Relaxed point defects in InGa2AlO6 (C2/c)

Each is one defect in a periodic cell, named by the atoms that it adds and removes. Nearby atoms may have rearranged, and its site needn't be the most stable one. Unless it was free, the lattice is the bulk crystal's, which may come from another functional.

One interstitial C atom (Al8CGa16In8O48, charge -2), loosely relaxed in r2SCAN:
81
Lattice="-8.6794 0 -5.2005 0.7479 -8.9923 -5.1963 -0.7479 -8.9923 5.1963" pbc="T T T"
In -8.097 -8.121 -9.093
O -7.467 -11.299 -7.363
O -7.201 -5.315 -7.195
O -7.381 -8.091 -7.053
Ga -5.524 -8.19 -6.772
Al -3.594 -10.921 -6.453
Ga -6.82 -12.654 -6.34
Ga -6.865 -3.664 -6.297
Ga -2.065 -8.081 -6.208
O -4.965 -12.547 -6.017
O -5.074 -9.789 -5.891
O -4.957 -6.905 -5.609
O -7.771 -15.581 -4.818
O -3.037 -11.154 -4.752
O -7.796 -6.735 -4.81
O -7.548 -12.679 -4.585
O -7.741 -9.911 -4.515
O -2.876 -8.196 -4.515
O -3.033 -5.439 -4.492
C -7.4 -3.595 -4.458
O -7.797 -0.838 -4.535
Ga -5.902 -9.847 -4.193
Ga -5.943 -1.006 -4.141
In -4.214 -12.686 -3.959
Al -4.219 -7.003 -3.888
In -4.286 -3.634 -3.936
O -6.274 -2.897 -3.828
Ga -7.208 -14.283 -3.699
Ga -2.509 -9.809 -3.651
Ga -7.223 -5.358 -3.728
O -5.366 -14.441 -3.394
O -5.668 -17.206 -3.334
O -0.848 -12.709 -3.25
O -0.68 -9.895 -3.341
O -5.514 -8.271 -3.269
O -5.344 -5.539 -3.324
O -5.304 -11.139 -3.067
O -0.615 -6.646 -2.998
O -4.542 -1.571 -3.017
O -8.182 -11.332 -2.271
O -3.512 -15.915 -2.225
O -3.431 -6.915 -2.184
O -3.381 -12.633 -1.969
O -3.254 -9.816 -1.94
O -8.127 -8.113 -1.893
O -7.925 -5.324 -1.911
O -3.366 -3.611 -1.891
Ga -6.296 -8.252 -1.551
Ga -1.526 -3.713 -1.561
O -2.827 -0.796 -1.639
Ga -1.582 -12.673 -1.534
Al 0.169 -15.49 -1.3
In -4.596 -14.362 -1.329
Al -4.573 -11.079 -1.342
In 0.06 -9.818 -1.301
Al 0.167 -6.529 -1.305
In -4.586 -5.376 -1.338
Ga -2.946 -8.222 -1.012
O -5.696 -12.614 -0.908
O -0.986 -16.967 -0.702
O -1.197 -14.278 -0.665
O -5.885 -9.848 -0.679
O -1.1 -8.089 -0.717
O -1.124 -5.292 -0.649
O -0.992 -11.387 -0.407
O -5.689 -6.931 -0.442
O -1.042 -2.42 -0.393
O -3.716 -11.271 0.289
O -3.698 -8.303 0.703
O -3.755 -5.457 0.673
Ga -1.949 -14.345 1.053
Ga -1.926 -5.32 1.053
Al -0.239 -11.475 1.27
In -0.299 -8.188 1.31
Al -5.023 -7.066 1.273
Al -0.28 -2.486 1.3
Ga -3.446 -9.953 1.611
O -1.474 -9.945 1.815
O -1.528 -12.748 1.922
O -1.364 -6.612 2.204
In -0.741 -9.874 3.865

One interstitial C atom (Al8CGa16In8O48, charge -1, atomic moments summing to 0.7 μB), loosely relaxed in r2SCAN:
81
Lattice="-8.6794 0 -5.2005 0.7479 -8.9923 -5.1963 -0.7479 -8.9923 5.1963" pbc="T T T"
In -8.097 -8.121 -9.092
O -7.465 -11.318 -7.396
O -7.204 -5.294 -7.192
O -7.38 -8.088 -7.055
Ga -5.521 -8.187 -6.764
Al -3.612 -10.934 -6.448
Ga -6.828 -12.644 -6.314
Ga -2.076 -8.096 -6.213
O -4.969 -12.54 -6.02
O -5.076 -9.789 -5.887
O -4.961 -6.895 -5.608
O -7.769 -15.595 -4.819
O -3.022 -11.158 -4.752
O -7.794 -6.724 -4.806
O -7.556 -12.682 -4.574
O -7.74 -9.908 -4.525
O -2.882 -8.194 -4.519
O -3.029 -5.437 -4.488
C -7.282 -3.657 -4.505
O -7.806 -0.884 -4.511
Ga -5.904 -9.841 -4.186
Ga -5.933 -0.968 -4.154
In -4.216 -12.682 -3.958
Al 0.385 -11.397 -3.857
Al -4.219 -6.998 -3.891
In -4.248 -3.643 -3.93
O -6.334 -2.934 -3.853
Ga -7.207 -14.297 -3.703
Ga -7.242 -5.411 -3.662
Ga -2.537 -9.798 -3.646
O -5.367 -14.437 -3.387
O -5.661 -17.206 -3.329
O -0.818 -12.713 -3.257
O -0.698 -9.89 -3.337
O -5.522 -8.258 -3.271
O -5.352 -5.511 -3.324
O -5.304 -11.137 -3.061
O -0.608 -6.643 -2.998
O -4.588 -1.626 -3.026
O -8.176 -11.291 -2.293
O -3.51 -15.921 -2.223
O -3.436 -6.909 -2.187
O -3.376 -12.631 -1.969
O -3.259 -9.808 -1.934
O -8.129 -8.107 -1.891
O -7.938 -5.313 -1.897
O -3.361 -3.613 -1.881
O -2.844 -0.817 -1.657
Ga -6.294 -8.244 -1.553
Ga -1.526 -3.725 -1.56
Ga -1.578 -12.681 -1.539
Al 0.157 -15.498 -1.295
In -4.589 -14.363 -1.33
Al -4.563 -11.072 -1.341
In 0.074 -9.813 -1.297
Al 0.163 -6.525 -1.303
In -4.586 -5.376 -1.327
Ga -7.586 -12.616 -1.188
Ga -2.942 -8.212 -1.011
O -5.692 -12.606 -0.885
O -0.994 -16.984 -0.698
O -1.197 -14.283 -0.666
O -5.894 -9.848 -0.682
O -1.093 -8.085 -0.72
O -1.125 -5.296 -0.645
O -0.981 -11.388 -0.425
O -5.695 -6.925 -0.438
O -0.958 -2.461 -0.38
O -3.71 -11.263 0.292
O -3.701 -8.302 0.701
O -3.757 -5.457 0.682
Ga -1.943 -14.345 1.053
Ga -1.93 -5.328 1.051
Al -0.252 -11.469 1.258
In -0.3 -8.189 1.307
Al -5.016 -7.058 1.273
Ga -3.443 -9.948 1.605
O -1.475 -9.945 1.811
O -1.528 -12.742 1.925
O -1.358 -6.612 2.204
In -0.746 -9.857 3.856

One interstitial C atom (Al8CGa16In8O48, charge +1, atomic moments summing to 0.8 μB), loosely relaxed in r2SCAN:
81
Lattice="-8.6794 0 -5.2005 0.7479 -8.9923 -5.1963 -0.7479 -8.9923 5.1963" pbc="T T T"
O -7.406 -11.385 -7.399
O -7.31 -8.078 -7.133
O -7.133 -5.208 -7.032
Ga -5.469 -8.171 -6.742
Al -3.802 -11.005 -6.506
In -8.447 -9.852 -6.474
Al -8.456 -6.473 -6.527
Ga -6.802 -12.665 -6.276
Ga -2.112 -8.164 -6.27
Ga -6.807 -3.578 -6.178
O -4.976 -12.6 -5.925
O -5.133 -9.789 -5.856
O -4.858 -6.894 -5.599
C -7.552 -15.458 -4.854
O -3.058 -11.133 -4.816
O -7.745 -6.638 -4.829
O -7.107 -16.524 -4.585
O -7.551 -12.584 -4.545
O -7.708 -9.882 -4.46
O -2.753 -8.204 -4.5
O -2.971 -5.404 -4.47
O -7.561 -3.725 -4.493
O -7.774 -0.969 -4.421
Ga -5.866 -9.829 -4.134
In -4.153 -12.647 -3.902
Al -4.14 -6.988 -3.896
In -4.173 -3.642 -3.891
In 0.241 -8.324 -3.843
Ga -7.164 -5.358 -3.678
Ga -2.57 -9.859 -3.634
Ga -7.141 -14.031 -3.497
O -5.322 -14.387 -3.295
O -0.783 -12.732 -3.289
O -0.736 -10.03 -3.252
O -5.456 -8.222 -3.264
O -5.333 -5.434 -3.334
O -5.302 -17.289 -3.177
O -0.35 -6.508 -3.122
O -5.304 -11.134 -2.996
O -5.32 -2.148 -2.985
O -3.349 -15.814 -2.196
O -8.122 -11.344 -2.2
O -3.358 -6.846 -2.223
O -7.953 -5.29 -1.959
O -3.36 -12.547 -1.877
O -3.29 -9.755 -1.922
O -8.088 -8.038 -1.94
O -3.362 -3.572 -1.879
O -3.184 -0.799 -1.915
Ga -1.521 -12.594 -1.571
Ga -6.235 -8.176 -1.562
Ga -1.519 -3.628 -1.563
Al 0.042 -15.445 -1.487
In -4.518 -14.324 -1.287
Al -4.577 -10.995 -1.283
In -9.215 -9.809 -1.298
In -4.524 -5.349 -1.316
Ga -2.837 -8.159 -1.071
O -0.976 -8.051 -0.827
O -0.982 -16.99 -0.712
O -1.132 -14.224 -0.705
O -5.708 -12.554 -0.715
O -5.952 -9.791 -0.654
O -1.137 -5.267 -0.731
O -0.98 -11.315 -0.395
O -5.618 -6.894 -0.408
O -0.935 -2.353 -0.408
O -3.814 -11.103 0.405
O -3.526 -8.201 0.664
O -3.747 -5.416 0.702
Ga -1.894 -14.244 1.011
Ga -1.912 -5.298 0.97
Ga -6.654 -9.82 1.097
In -0.226 -8.146 1.24
Al -0.228 -11.417 1.303
Al -4.846 -7.002 1.303
Al -0.217 -2.53 1.301
Ga -3.221 -9.821 1.543
O -1.52 -12.665 1.915
O -1.375 -9.888 1.886
O -1.386 -6.633 2.08

One interstitial C atom (Al8CGa16In8O48, charge +3, atomic moments summing to 0.7 μB), loosely relaxed in r2SCAN:
81
Lattice="-8.6794 0 -5.2005 0.7479 -8.9923 -5.1963 -0.7479 -8.9923 5.1963" pbc="T T T"
In -8.075 -8.142 -9.091
O -7.338 -11.356 -7.322
O -7.297 -8.104 -7.061
O -7.196 -5.301 -7.124
Al -3.876 -11.032 -6.676
Ga -5.454 -8.2 -6.738
Al -8.484 -15.461 -6.514
In -8.486 -9.816 -6.452
Al -8.477 -6.541 -6.499
Ga -2.12 -8.211 -6.261
Ga -6.785 -12.663 -6.19
Ga -6.804 -3.711 -6.243
O -4.909 -12.505 -5.897
O -5.009 -9.817 -5.842
O -4.928 -6.902 -5.585
O -7.771 -15.601 -4.821
O -7.749 -6.615 -4.797
C -1.497 -11.984 -4.627
O -7.506 -12.69 -4.468
O -2.629 -11.264 -4.526
O -2.859 -8.244 -4.529
O -2.985 -5.458 -4.486
O -7.574 -3.714 -4.528
O -7.687 -0.962 -4.543
O -7.688 -9.936 -4.422
Ga -5.843 -9.791 -4.152
In -4.154 -3.686 -3.953
In -4.296 -12.718 -3.866
In -8.847 -8.143 -3.898
Al -4.178 -6.987 -3.893
Al -8.597 -2.393 -3.812
Ga -7.214 -14.344 -3.639
Ga -7.175 -5.335 -3.649
O -0.915 -12.549 -3.452
Ga -2.376 -9.643 -3.48
O -5.507 -17.246 -3.283
O -5.375 -14.47 -3.312
O -0.537 -9.899 -3.295
O -5.489 -8.195 -3.273
O -5.337 -5.411 -3.327
O -5.36 -2.182 -3.101
O -5.184 -11.067 -3.045
O -0.57 -6.663 -3
O -3.435 -15.902 -2.196
O -3.403 -6.866 -2.194
O -8.343 -11.436 -2.092
O -3.4 -12.585 -1.884
O -8.072 -8.026 -1.876
O -7.939 -5.223 -1.938
O -3.376 -3.563 -1.894
O -3.234 -0.858 -1.914
O -3.17 -9.76 -1.847
Ga -1.531 -3.818 -1.692
Ga -6.223 -8.131 -1.561
Ga -1.638 -12.622 -1.432
In -4.561 -14.389 -1.295
Al -4.538 -10.986 -1.307
In -4.548 -5.352 -1.311
Ga -2.849 -8.122 -0.999
O -5.721 -12.574 -0.778
O -1.024 -17.102 -0.712
O -1.15 -14.257 -0.718
O -5.874 -9.773 -0.739
O -0.994 -8.061 -0.704
O -1.143 -5.314 -0.692
O -0.924 -11.354 -0.392
O -5.671 -6.858 -0.393
O -1.225 -2.498 -0.219
O -3.804 -11.123 0.39
O -3.591 -8.208 0.702
O -3.772 -5.414 0.732
Ga -1.888 -14.412 1.006
Ga -6.562 -9.821 0.975
Ga -1.949 -5.481 0.976
Al -0.205 -11.495 1.316
Al -4.945 -7.02 1.308
Ga -3.221 -9.838 1.542
O -1.545 -12.757 1.838
O -1.383 -9.916 1.881
O -1.309 -6.603 2.199
In -0.57 -9.753 3.867

One interstitial S atom (Al8Ga16In8O48S, charge -2), loosely relaxed in r2SCAN:
81
Lattice="-8.6794 0 -5.2005 0.7479 -8.9923 -5.1963 -0.7479 -8.9923 5.1963" pbc="T T T"
O -7.346 -11.504 -7.437
O -7.385 -7.915 -7.185
O -7.136 -5.282 -7.098
Ga -5.577 -8.071 -6.805
In -8.205 -9.856 -6.503
Al -8.486 -6.512 -6.493
Al -4.115 -10.748 -6.424
Ga -6.8 -12.766 -6.281
O -5.823 -9.806 -6.254
Ga -2.079 -8.171 -6.237
Ga -6.78 -3.665 -6.249
O -4.973 -12.542 -5.971
O -4.778 -6.987 -5.598
S -2.359 -11.776 -4.969
O -7.798 -15.674 -4.787
O -4.044 -9.839 -4.831
O -7.682 -6.711 -4.814
O -7.505 -12.761 -4.549
O -2.971 -5.451 -4.522
O -7.411 -3.775 -4.491
O -7.685 -9.923 -4.383
O -2.432 -8.038 -4.412
O -7.672 -0.908 -4.427
Ga -5.776 -9.805 -4.163
In -4.285 -12.694 -3.873
Al -8.801 -11.478 -3.906
In 0.321 -8.136 -3.922
Al -4.052 -7.032 -3.876
In -4.196 -3.679 -3.903
Al -8.789 -2.549 -3.895
Ga -2.498 -9.863 -3.713
Ga -7.126 -5.423 -3.66
Ga -7.22 -14.38 -3.649
O -5.454 -17.182 -3.273
O -5.366 -14.448 -3.298
O -0.573 -9.958 -3.276
O -5.295 -5.476 -3.319
O -0.587 -12.828 -3.165
O -5.471 -8.181 -3.245
O -0.582 -6.509 -2.966
O -5.246 -2.113 -2.993
O -5.353 -11.186 -2.935
O -3.36 -15.879 -2.213
O -8.009 -11.366 -2.231
O -3.385 -6.966 -2.162
O -3.137 -4.009 -2.171
O -3.202 -9.845 -1.946
O -8.028 -8.09 -1.89
O -7.858 -5.397 -1.926
O -3.31 -0.748 -1.935
O -3.316 -12.61 -1.843
Ga -1.463 -12.626 -1.529
Ga -6.189 -8.162 -1.545
Ga -1.439 -3.746 -1.537
Al 0.188 -15.537 -1.308
In -4.481 -14.37 -1.302
Al -4.518 -11.039 -1.296
In -9.107 -9.843 -1.297
In -4.45 -5.374 -1.285
Ga -2.779 -8.27 -1.054
O -0.953 -17.118 -0.809
O -1.124 -14.273 -0.666
O -5.679 -12.613 -0.72
O -0.947 -8.135 -0.739
O -5.847 -9.785 -0.649
O -1.063 -5.324 -0.593
O -0.622 -2.488 -0.465
O -0.839 -11.329 -0.414
O -5.651 -6.87 -0.391
O -3.766 -11.16 0.404
O -3.559 -8.299 0.657
O -3.734 -5.598 0.747
Ga -1.911 -14.259 1.048
Ga -6.596 -9.801 1.073
Ga -1.919 -5.321 1.078
In -0.221 -8.187 1.287
Al -4.848 -7.041 1.284
Ga -3.219 -9.885 1.584
O -1.401 -12.693 1.922
O -1.378 -9.941 1.923
O -1.29 -6.648 2.188

One interstitial S atom (Al8Ga16In8O48S), loosely relaxed in r2SCAN:
81
Lattice="-8.6794 0 -5.2005 0.7479 -8.9923 -5.1963 -0.7479 -8.9923 5.1963" pbc="T T T"
O -7.503 -11.336 -7.408
O -7.133 -5.362 -7.25
O -7.377 -8.107 -7.073
Ga -5.521 -8.181 -6.746
Al -3.637 -10.936 -6.438
Ga -6.805 -12.641 -6.334
Ga -2.069 -8.115 -6.217
O -4.952 -12.545 -6.028
O -5.1 -9.792 -5.874
O -4.946 -6.889 -5.594
O -7.742 -15.66 -4.855
O -7.754 -6.847 -4.819
O -3.044 -11.15 -4.741
O -7.543 -12.718 -4.59
O -7.75 -9.936 -4.504
O -2.868 -8.191 -4.521
O -3.007 -5.439 -4.481
S -7.489 -3.76 -4.527
O -7.819 -0.906 -4.486
Ga -5.914 -9.844 -4.166
Ga -5.95 -0.955 -4.117
In -4.203 -12.682 -3.948
In 0.556 -8.125 -3.896
Al -4.167 -7.011 -3.883
In -4.204 -3.657 -3.909
Ga -7.151 -14.361 -3.781
Al 0.237 -11.326 -3.832
O -6.281 -2.984 -3.813
Ga -2.582 -9.789 -3.633
Ga -7.11 -5.759 -3.548
O -5.329 -14.445 -3.395
O -5.649 -17.202 -3.31
O -0.744 -9.849 -3.302
O -5.517 -8.253 -3.255
O -5.296 -5.544 -3.305
O -0.887 -12.684 -3.25
O -5.332 -11.157 -3.038
O -0.598 -6.635 -2.987
O -4.615 -1.651 -3.021
O -8.172 -11.31 -2.29
O -3.473 -15.927 -2.229
O -3.396 -6.909 -2.18
O -3.385 -12.632 -1.949
O -3.292 -9.803 -1.924
O -8.111 -8.118 -1.918
O -7.899 -5.34 -1.903
O -3.342 -3.631 -1.874
O -2.892 -0.82 -1.665
Ga -1.508 -3.697 -1.556
Ga -1.588 -12.679 -1.514
Ga -6.282 -8.276 -1.525
Ga -7.414 -12.679 -1.426
Al 0.156 -15.516 -1.302
In -4.539 -14.391 -1.325
Al -4.553 -11.074 -1.325
In 0.096 -9.812 -1.276
Al 0.187 -6.553 -1.309
In -4.542 -5.386 -1.3
Ga -2.943 -8.219 -1.001
O -5.664 -12.633 -0.866
O -0.989 -16.998 -0.714
O -1.173 -14.286 -0.66
O -5.917 -9.88 -0.653
O -1.095 -8.078 -0.72
O -0.992 -5.232 -0.596
O -0.988 -11.378 -0.417
O -5.668 -6.942 -0.436
O -1.037 -2.387 -0.384
O -3.705 -11.269 0.305
O -3.684 -8.318 0.715
O -3.724 -5.46 0.684
Ga -1.923 -14.34 1.06
Ga -1.909 -5.311 1.058
Al -0.25 -11.484 1.249
In -0.367 -8.234 1.306
Al -4.994 -7.075 1.281
Ga -3.451 -9.962 1.621
O -1.485 -9.977 1.843
O -1.503 -12.747 1.935
O -1.32 -6.596 2.194
In -0.71 -9.856 3.873

One interstitial S atom (Al8Ga16In8O48S, charge +2), loosely relaxed in r2SCAN:
81
Lattice="-8.6794 0 -5.2005 0.7479 -8.9923 -5.1963 -0.7479 -8.9923 5.1963" pbc="T T T"
In -8.064 -8.145 -9.08
O -7.254 -11.331 -7.309
O -7.301 -8.063 -7.051
O -7.183 -5.304 -7.116
Ga -5.461 -8.125 -6.768
Al -3.884 -10.955 -6.67
Al -8.463 -15.516 -6.512
Al -8.478 -6.541 -6.485
In -8.452 -9.829 -6.439
Ga -2.08 -8.2 -6.304
Ga -6.74 -3.718 -6.261
Ga -6.784 -12.701 -6.209
O -4.918 -12.533 -5.924
O -5.126 -9.758 -5.923
O -4.905 -6.843 -5.613
O -3.044 -10.822 -5.003
O -7.734 -15.646 -4.818
O -7.746 -6.634 -4.782
O -2.802 -8.14 -4.561
O -7.492 -12.723 -4.473
S -1.846 -11.795 -4.451
O -2.967 -5.418 -4.492
O -7.488 -3.736 -4.547
O -7.696 -1.02 -4.522
O -7.676 -9.948 -4.412
Ga -5.825 -9.787 -4.185
In -4.132 -3.666 -3.961
In -4.347 -12.756 -3.898
In -8.849 -8.173 -3.895
Al -4.16 -6.953 -3.919
Al -8.598 -2.518 -3.775
Ga -7.219 -14.375 -3.634
Ga -7.151 -5.358 -3.646
Ga -2.37 -9.588 -3.53
O -5.508 -17.226 -3.314
O -5.38 -14.492 -3.31
O -5.461 -8.195 -3.295
O -5.309 -5.409 -3.336
O -0.475 -12.865 -3.181
O -0.522 -9.802 -3.243
O -5.196 -11.087 -3.065
O -5.322 -2.167 -3.114
O -0.554 -6.645 -2.988
O -3.412 -15.899 -2.227
O -3.373 -6.852 -2.222
O -8.29 -11.448 -2.105
O -3.29 -12.595 -1.977
O -3.234 -0.793 -2.023
O -3.187 -9.734 -1.908
O -8.048 -8.078 -1.873
O -7.869 -5.303 -1.912
O -3.352 -3.567 -1.921
Ga -1.522 -3.826 -1.658
Ga -6.201 -8.147 -1.576
Ga -1.472 -12.702 -1.526
In -4.465 -14.364 -1.314
Al -4.499 -10.987 -1.341
In -9.23 -9.802 -1.315
In -4.504 -5.347 -1.311
Ga -2.826 -8.112 -1.03
O -5.653 -12.574 -0.817
O -0.994 -17.144 -0.711
O -1.126 -14.325 -0.681
O -5.854 -9.786 -0.74
O -0.983 -8.073 -0.701
O -1.141 -5.318 -0.656
O -0.886 -11.4 -0.408
O -5.645 -6.865 -0.424
O -1.244 -2.474 -0.203
O -3.755 -11.142 0.339
O -3.58 -8.23 0.656
O -3.759 -5.488 0.743
Ga -1.879 -14.4 1.023
Ga -6.576 -9.82 0.97
Ga -1.902 -5.437 1.063
Al -0.193 -11.511 1.308
Al -4.911 -7.028 1.275
Ga -3.19 -9.849 1.485
O -1.52 -12.759 1.871
O -1.364 -9.956 1.884
O -1.323 -6.695 2.223

One interstitial S atom (Al8Ga16In8O48S, charge +4), loosely relaxed in r2SCAN:
81
Lattice="-8.6794 0 -5.2005 0.7479 -8.9923 -5.1963 -0.7479 -8.9923 5.1963" pbc="T T T"
O -7.351 -11.424 -7.48
O -7.289 -8.12 -7.218
O -7.21 -5.265 -7.049
Ga -5.482 -8.271 -6.731
In -8.401 -9.887 -6.51
Al -3.662 -11.048 -6.352
Ga -6.797 -12.686 -6.281
Ga -2.09 -8.204 -6.245
Ga -6.857 -3.66 -6.17
O -4.933 -12.584 -5.988
O -5.073 -9.914 -5.923
O -4.805 -7.029 -5.587
O -7.708 -6.7 -4.802
O -7.822 -15.595 -4.662
O -2.971 -11.244 -4.721
O -7.55 -12.652 -4.558
Ga -6.373 -16.664 -4.527
O -7.671 -9.938 -4.477
O -2.646 -8.277 -4.453
O -2.984 -5.505 -4.466
O -7.667 -3.837 -4.476
Ga -5.834 -9.977 -4.2
In -4.194 -12.729 -3.888
In -8.857 -8.195 -3.922
Al -4.059 -7.066 -3.91
In -4.111 -3.764 -3.915
In 0.107 -8.112 -3.822
Ga -2.449 -9.936 -3.597
Ga -7.191 -5.418 -3.62
Ga -7.259 -14.13 -3.535
O -5.421 -1.855 -3.531
O -5.41 -14.408 -3.358
O -5.369 -8.35 -3.391
O -0.568 -10.036 -3.343
O -5.343 -5.456 -3.304
O -0.893 -12.828 -3.209
O -5.289 -17.049 -3.141
O -5.259 -11.178 -2.963
O -0.646 -6.501 -2.906
O -8.118 -11.36 -2.183
O -3.22 -15.798 -2.137
O -3.498 -6.959 -2.144
O -3.367 -12.669 -1.861
O -3.176 -9.849 -1.893
O -7.898 -5.356 -1.867
O -3.394 -3.523 -1.907
O -3.236 -0.827 -1.935
Ga -6.129 -8.265 -1.778
O -7.987 -8.119 -1.83
Ga -1.545 -12.704 -1.465
Ga -1.517 -3.666 -1.514
Al 0.132 -15.486 -1.315
In -4.602 -14.431 -1.317
Al -4.387 -11.169 -1.325
In -4.556 -5.381 -1.309
Al 0.166 -6.488 -1.245
Ga -2.758 -8.224 -1.059
O -0.927 -8.104 -0.78
O -0.953 -17.089 -0.711
O -5.713 -12.663 -0.71
O -1.104 -14.295 -0.594
O -5.81 -9.835 -0.586
O -1.191 -5.277 -0.628
O -0.933 -11.357 -0.417
O -5.706 -7.077 -0.395
O -0.885 -2.376 -0.344
O -3.754 -11.234 0.405
S -6.839 -10.582 0.376
O -7.92 -9.443 0.582
O -3.478 -8.281 0.67
O -3.771 -5.524 0.691
Ga -1.927 -14.247 1.082
Ga -1.927 -5.424 1.071
Al -0.21 -11.452 1.295
Al -4.606 -7.054 1.398
Al -0.368 -2.749 1.378
Ga -3.212 -9.917 1.529
O -1.369 -9.925 1.86
O -1.54 -12.66 1.958
O -1.287 -6.689 2.202
In -0.627 -9.848 3.852

One interstitial S atom (Al8Ga16In8O48S, charge -1, atomic moments summing to 0.8 μB), loosely relaxed in r2SCAN:
81
Lattice="-8.6794 0 -5.2005 0.7479 -8.9923 -5.1963 -0.7479 -8.9923 5.1963" pbc="T T T"
O -7.34 -11.479 -7.433
O -7.376 -7.927 -7.161
O -7.162 -5.281 -7.122
Ga -5.563 -8.03 -6.817
Al -4.163 -10.786 -6.553
Al -8.476 -15.541 -6.515
In -8.242 -9.846 -6.5
Ga -6.797 -12.752 -6.277
Ga -6.769 -3.675 -6.265
O -5.732 -9.763 -6.229
Ga -2.085 -8.207 -6.243
O -4.953 -12.521 -5.966
O -4.814 -6.934 -5.591
O -3.945 -10.191 -4.855
O -7.767 -15.67 -4.806
O -7.707 -6.67 -4.814
S -2.262 -11.817 -4.62
O -7.498 -12.757 -4.547
O -2.964 -5.434 -4.47
O -7.434 -3.765 -4.517
O -7.676 -0.914 -4.457
O -7.661 -9.941 -4.414
O -2.58 -8.083 -4.447
Ga -5.738 -9.854 -4.205
In -4.33 -12.687 -3.856
Al -8.815 -11.482 -3.918
In -8.854 -8.193 -3.92
In 0.416 -8.141 -3.926
Al -4.068 -7.003 -3.873
In -4.173 -3.68 -3.903
Al -8.74 -2.528 -3.919
Ga -7.215 -14.377 -3.655
Ga -7.122 -5.395 -3.664
Ga -2.467 -9.797 -3.623
O -5.461 -17.176 -3.291
O -5.363 -14.461 -3.301
O -0.549 -9.903 -3.253
O -5.413 -8.236 -3.3
O -5.294 -5.476 -3.302
O -0.577 -12.843 -3.193
O -5.313 -2.128 -3.071
O -0.586 -6.558 -2.991
O -5.381 -11.18 -2.911
O -3.375 -15.905 -2.203
O -8.05 -11.384 -2.235
O -3.374 -6.927 -2.16
O -3.253 -3.752 -2.022
O -3.221 -9.802 -1.912
O -8.004 -8.088 -1.899
O -7.866 -5.371 -1.937
O -3.311 -0.817 -1.915
O -3.333 -12.615 -1.798
Ga -6.152 -8.168 -1.588
Ga -1.46 -3.716 -1.563
Ga -1.481 -12.64 -1.535
In -4.458 -14.373 -1.284
Al -4.52 -11.036 -1.285
In -9.123 -9.842 -1.319
Al 0.176 -6.512 -1.304
In -4.44 -5.348 -1.276
Ga -2.787 -8.223 -1.022
O -0.966 -17.121 -0.791
O -1.117 -14.283 -0.683
O -5.684 -12.623 -0.717
O -5.838 -9.777 -0.676
O -0.951 -8.114 -0.727
O -1.111 -5.309 -0.635
O -0.694 -2.458 -0.461
O -0.843 -11.341 -0.43
O -5.635 -6.872 -0.419
O -3.774 -11.151 0.409
O -3.567 -8.299 0.681
O -3.723 -5.598 0.741
Ga -1.882 -14.291 1.033
Ga -6.598 -9.776 1.022
Ga -1.896 -5.393 1.069
Al -4.848 -7.035 1.276
Ga -3.213 -9.889 1.586
O -1.448 -12.701 1.905
O -1.369 -9.943 1.903
O -1.286 -6.683 2.197

One interstitial S atom (Al8Ga16In8O48S, charge +1, atomic moments summing to 0.8 μB), loosely relaxed in r2SCAN:
81
Lattice="-8.6794 0 -5.2005 0.7479 -8.9923 -5.1963 -0.7479 -8.9923 5.1963" pbc="T T T"
In -8.075 -8.133 -9.105
O -7.318 -11.377 -7.388
O -7.311 -8.035 -7.073
O -7.199 -5.288 -7.123
Ga -5.48 -8.115 -6.772
Al -3.918 -10.959 -6.666
In -8.422 -9.834 -6.48
Ga -6.813 -12.706 -6.255
Ga -2.072 -8.205 -6.286
Ga -6.768 -3.688 -6.276
O -5.223 -9.773 -5.968
O -4.955 -12.561 -5.928
O -4.905 -6.866 -5.591
O -3.24 -10.753 -4.988
O -7.733 -15.635 -4.832
O -7.759 -6.633 -4.798
O -7.508 -12.729 -4.517
O -7.678 -9.936 -4.457
O -2.78 -8.147 -4.537
O -2.972 -5.424 -4.462
O -7.473 -3.737 -4.544
O -7.664 -0.956 -4.506
S -2.116 -11.792 -4.328
Ga -5.829 -9.814 -4.189
In -4.383 -12.782 -3.878
Al -8.86 -11.499 -3.904
In -8.856 -8.174 -3.907
Al -4.15 -6.975 -3.9
In -4.147 -3.679 -3.94
Al -8.679 -2.495 -3.893
Ga -7.157 -5.358 -3.664
Ga -7.239 -14.361 -3.645
Ga -2.364 -9.626 -3.518
O -5.491 -17.223 -3.298
O -5.403 -14.503 -3.29
O -0.509 -9.806 -3.271
O -5.453 -8.223 -3.295
O -5.321 -5.432 -3.322
O -0.624 -12.825 -3.225
O -5.335 -2.171 -3.108
O -5.231 -11.11 -3.041
O -0.557 -6.635 -2.998
O -3.421 -15.902 -2.207
O -8.123 -11.385 -2.201
O -3.388 -6.872 -2.203
O -3.245 -0.795 -2.006
O -3.347 -12.618 -1.876
O -3.202 -9.747 -1.893
O -8.048 -8.085 -1.892
O -7.915 -5.309 -1.947
O -3.365 -3.561 -1.899
Ga -6.206 -8.166 -1.579
Ga -1.512 -3.717 -1.572
Ga -1.509 -12.69 -1.51
Al 0.189 -15.525 -1.317
In -4.487 -14.376 -1.285
Al -4.511 -11.012 -1.32
In -9.212 -9.836 -1.324
Al 0.176 -6.525 -1.295
In -4.507 -5.354 -1.303
Ga -2.831 -8.134 -1.018
O -5.681 -12.587 -0.781
O -0.984 -17.116 -0.735
O -1.14 -14.308 -0.666
O -5.84 -9.788 -0.722
O -0.986 -8.081 -0.716
O -1.177 -5.312 -0.665
O -0.894 -11.382 -0.418
O -5.655 -6.882 -0.422
O -0.892 -2.414 -0.385
O -3.768 -11.15 0.368
O -3.58 -8.246 0.671
O -3.777 -5.535 0.745
Ga -6.576 -9.812 0.984
Ga -1.923 -5.442 1.05
Ga -1.883 -14.351 1.056
Al -4.908 -7.04 1.283
Ga -3.186 -9.862 1.507
O -1.51 -12.727 1.917
O -1.355 -9.95 1.867
O -1.334 -6.693 2.209
